Relaxed structures: P-3m1 ZrSe2(0001) on P63mc ZnO(0001)A

3 cells of ZrSe2(0001) on 4 of ZnO(0001)A, with [01-10] along [11-20]; the film is strained by −1.7% and −1.7% in the plane and +2.6% along its normal. The learned potential PET-MAD placed the film on the substrate, for up to three pairs of terminations. DFT then relaxed up to 6 Å on each side of the interface, with the rest of the substrate held and the rest of the film rigid, and the same atoms of each slab alone.

The interface (36 O, 24 Se, 36 Zn and 12 Zr atoms), relaxed in r2SCAN+rVV10:
108
Lattice="6.4641 0 0 -3.232 5.5981 0 0 0 60.48" pbc="T T F"
O 1.612 0.902 7.342
O -0.032 3.749 7.348
O 3.259 3.75 7.346
Zn 0.236 2.005 7.924
Zn 2.99 2.005 7.92
Zn 1.613 4.393 7.914
Zn -1.618 4.667 7.851
O -0.012 1.861 9.864
O 3.242 1.861 9.86
O -1.617 4.666 9.9
O 1.615 4.678 9.857
Zn 1.615 0.912 10.499
Zn 4.846 0.931 10.503
Zn -0.019 3.743 10.498
Zn 3.249 3.742 10.498
O 1.616 0.933 12.469
O 4.848 0.933 12.469
O 0 3.732 12.469
O 3.232 3.732 12.469
Zn 0 1.866 13.095
Zn 3.232 1.866 13.095
Zn -1.616 4.665 13.095
Zn 1.616 4.665 13.095
O 0 1.866 15.07
O 3.232 1.866 15.07
O -1.616 4.665 15.07
O 1.616 4.665 15.07
Zn 1.616 0.933 15.695
Zn 4.848 0.933 15.695
Zn 0 3.732 15.695
Zn 3.232 3.732 15.695
O 1.616 0.933 17.671
O 4.848 0.933 17.671
O 0 3.732 17.671
O 3.232 3.732 17.671
Zn 0 1.866 18.296
Zn 3.232 1.866 18.296
Zn -1.616 4.665 18.296
Zn 1.616 4.665 18.296
O 0 1.866 20.272
O 3.232 1.866 20.272
O -1.616 4.665 20.272
O 1.616 4.665 20.272
Zn 1.616 0.933 20.897
Zn 4.848 0.933 20.897
Zn 0 3.732 20.897
Zn 3.232 3.732 20.897
O 1.616 0.933 22.873
O 4.848 0.933 22.873
O 0 3.732 22.873
O 3.232 3.732 22.873
Zn 0 1.866 23.498
Zn 3.232 1.866 23.498
Zn -1.616 4.665 23.498
Zn 1.616 4.665 23.498
O 0 1.868 25.489
O 3.212 1.887 25.465
O -1.623 4.641 25.465
O 1.643 4.675 25.465
Zn 1.628 0.905 26.072
Zn 4.816 0.94 26.072
Zn 3.232 3.734 26.15
Zn 0.02 3.759 26.071
O 1.634 0.847 28.04
O 4.761 0.966 28.04
O 0.069 3.797 28.038
O 3.232 3.736 28.142
Zn 0 1.869 28.439
Zn 3.165 1.859 28.772
Zn -1.572 4.616 28.771
Zn 1.639 4.732 28.773
O 0.006 1.886 30.304
Se 2.649 1.873 31.228
Se -1.326 4.166 31.228
Se 1.913 5.182 31.228
Zr 0.002 1.878 32.132
Zr 3.239 0.013 33.039
Zr 3.234 3.748 33.042
Se 0.988 0.173 34.336
Se 4.498 1.878 34.336
Se 0.985 3.58 34.334
Se 5.389 0.011 37.432
Se 2.157 1.877 37.432
Se -1.075 3.743 37.432
Zr 3.238 0.013 39.032
Zr 0.006 1.879 39.032
Zr 3.238 3.745 39.032
Se 1.081 0.013 40.631
Se 4.312 1.879 40.631
Se 1.08 3.745 40.631
Se 5.389 0.011 43.785
Se 2.157 1.877 43.785
Se -1.075 3.743 43.785
Zr 3.238 0.013 45.385
Zr 0.006 1.879 45.385
Zr 3.238 3.745 45.385
Se 1.081 0.013 46.984
Se 4.312 1.879 46.984
Se 1.08 3.745 46.984
Se 5.385 0.018 49.991
Se 2.153 1.884 49.991
Se -1.079 3.75 49.991
Zr 3.232 0.01 51.576
Zr 0 1.876 51.576
Zr 3.232 3.742 51.576
Se 1.076 0.017 53.169
Se 4.308 1.883 53.169
Se 1.076 3.749 53.169

The strained slab of P-3m1 ZrSe2(0001) alone (24 Se and 12 Zr atoms), relaxed in r2SCAN+rVV10:
36
Lattice="6.4641 0 0 -3.232 5.5981 0 0 0 35.84" pbc="T T F"
Se 5.388 0.025 6.962
Se 2.156 1.891 6.961
Se -1.076 3.758 6.961
Zr 3.232 0.02 8.555
Zr 0 1.886 8.554
Zr 3.232 3.752 8.554
Se 1.081 0.028 10.141
Se 4.314 1.894 10.141
Se 1.082 3.76 10.141
Se 5.393 0.011 13.143
Se 2.161 1.877 13.143
Se -1.071 3.743 13.143
Zr 3.242 0.013 14.742
Zr 0.01 1.879 14.742
Zr 3.242 3.745 14.742
Se 1.085 0.013 16.341
Se 4.317 1.879 16.341
Se 1.084 3.745 16.341
Se 5.393 0.011 19.495
Se 2.161 1.877 19.495
Se -1.071 3.743 19.495
Zr 3.242 0.013 21.095
Zr 0.01 1.879 21.095
Zr 3.242 3.745 21.095
Se 1.085 0.013 22.694
Se 4.317 1.879 22.694
Se 1.084 3.745 22.694
Se 5.39 0.018 25.701
Se 2.157 1.884 25.701
Se -1.075 3.75 25.701
Zr 3.236 0.01 27.286
Zr 0.004 1.876 27.286
Zr 3.236 3.742 27.286
Se 1.08 0.017 28.879
Se 4.312 1.883 28.879
Se 1.08 3.749 28.879

The interface (36 O, 24 Se, 36 Zn and 12 Zr atoms), relaxed in r2SCAN+rVV10:
108
Lattice="6.4641 0 0 -3.232 5.5981 0 0 0 60.48" pbc="T T F"
Zn -1.614 2.807 6.935
O 1.618 0.937 7.848
O 4.848 1.047 7.763
O -0.098 3.687 7.77
O 3.324 3.684 7.769
Zn 1.617 4.67 8.17
Zn 0.111 1.802 8.539
Zn 3.121 1.805 8.541
Zn -1.62 4.796 8.548
O 1.618 4.664 10.243
O -0.006 1.868 10.484
O 3.228 1.867 10.489
O -1.617 4.662 10.49
Zn 4.846 0.889 11.034
Zn 0.039 3.752 11.037
Zn 3.193 3.751 11.039
Zn 1.614 0.933 11.079
O 1.616 0.933 13.021
O 4.848 0.933 13.021
O 0 3.732 13.021
O 3.232 3.732 13.021
Zn 0 1.866 13.647
Zn 3.232 1.866 13.647
Zn -1.616 4.665 13.647
Zn 1.616 4.665 13.647
O 0 1.866 15.622
O 3.232 1.866 15.622
O -1.616 4.665 15.622
O 1.616 4.665 15.622
Zn 1.616 0.933 16.247
Zn 4.848 0.933 16.247
Zn 0 3.732 16.247
Zn 3.232 3.732 16.247
O 1.616 0.933 18.223
O 4.848 0.933 18.223
O 0 3.732 18.223
O 3.232 3.732 18.223
Zn 0 1.866 18.848
Zn 3.232 1.866 18.848
Zn -1.616 4.665 18.848
Zn 1.616 4.665 18.848
O 0 1.866 20.824
O 3.232 1.866 20.824
O -1.616 4.665 20.824
O 1.616 4.665 20.824
Zn 1.616 0.933 21.449
Zn 4.848 0.933 21.449
Zn 0 3.732 21.449
Zn 3.232 3.732 21.449
O 1.616 0.933 23.425
O 4.848 0.933 23.425
O 0 3.732 23.425
O 3.232 3.732 23.425
Zn 0 1.866 24.05
Zn 3.232 1.866 24.05
Zn -1.616 4.665 24.05
Zn 1.616 4.665 24.05
O 3.261 1.837 26.023
O 0.02 1.919 26.023
O -1.664 4.671 26.023
O 1.617 4.674 25.993
Zn 1.618 0.944 26.584
Zn 4.905 0.904 26.687
Zn 3.173 3.712 26.688
Zn 0.005 3.81 26.683
O 1.619 0.954 28.636
O 5.024 0.993 28.619
O 3.183 3.581 28.62
O -0.126 3.879 28.616
Zn 3.351 1.736 28.991
Zn 0.076 2.06 28.983
Zn -1.804 4.663 28.988
Se 3.755 1.05 31.621
Se 0.541 2.895 31.616
Se -2.683 4.785 31.617
Zr -1.614 2.912 33.226
Zr 1.616 4.774 33.195
Zr 1.613 1.046 33.26
Se -0.554 1.036 34.812
Se 2.693 2.929 34.813
Se -0.523 4.772 34.812
Se 3.766 1.055 37.847
Se 0.534 2.921 37.847
Se -2.698 4.787 37.847
Zr 1.614 1.057 39.447
Zr -1.618 2.923 39.447
Zr 1.614 4.789 39.447
Se -0.543 1.057 41.046
Se 2.689 2.923 41.046
Se -0.543 4.789 41.046
Se 3.766 1.055 44.2
Se 0.534 2.921 44.2
Se -2.698 4.787 44.2
Zr 1.614 1.057 45.799
Zr -1.618 2.923 45.799
Zr 1.614 4.789 45.799
Se -0.543 1.057 47.398
Se 2.689 2.923 47.398
Se -0.543 4.789 47.398
Se 3.762 1.062 50.405
Se 0.53 2.928 50.405
Se -2.702 4.794 50.405
Zr 1.609 1.054 51.99
Zr -1.623 2.92 51.99
Zr 1.609 4.786 51.99
Se -0.547 1.062 53.583
Se 2.685 2.927 53.583
Se -0.547 4.793 53.583
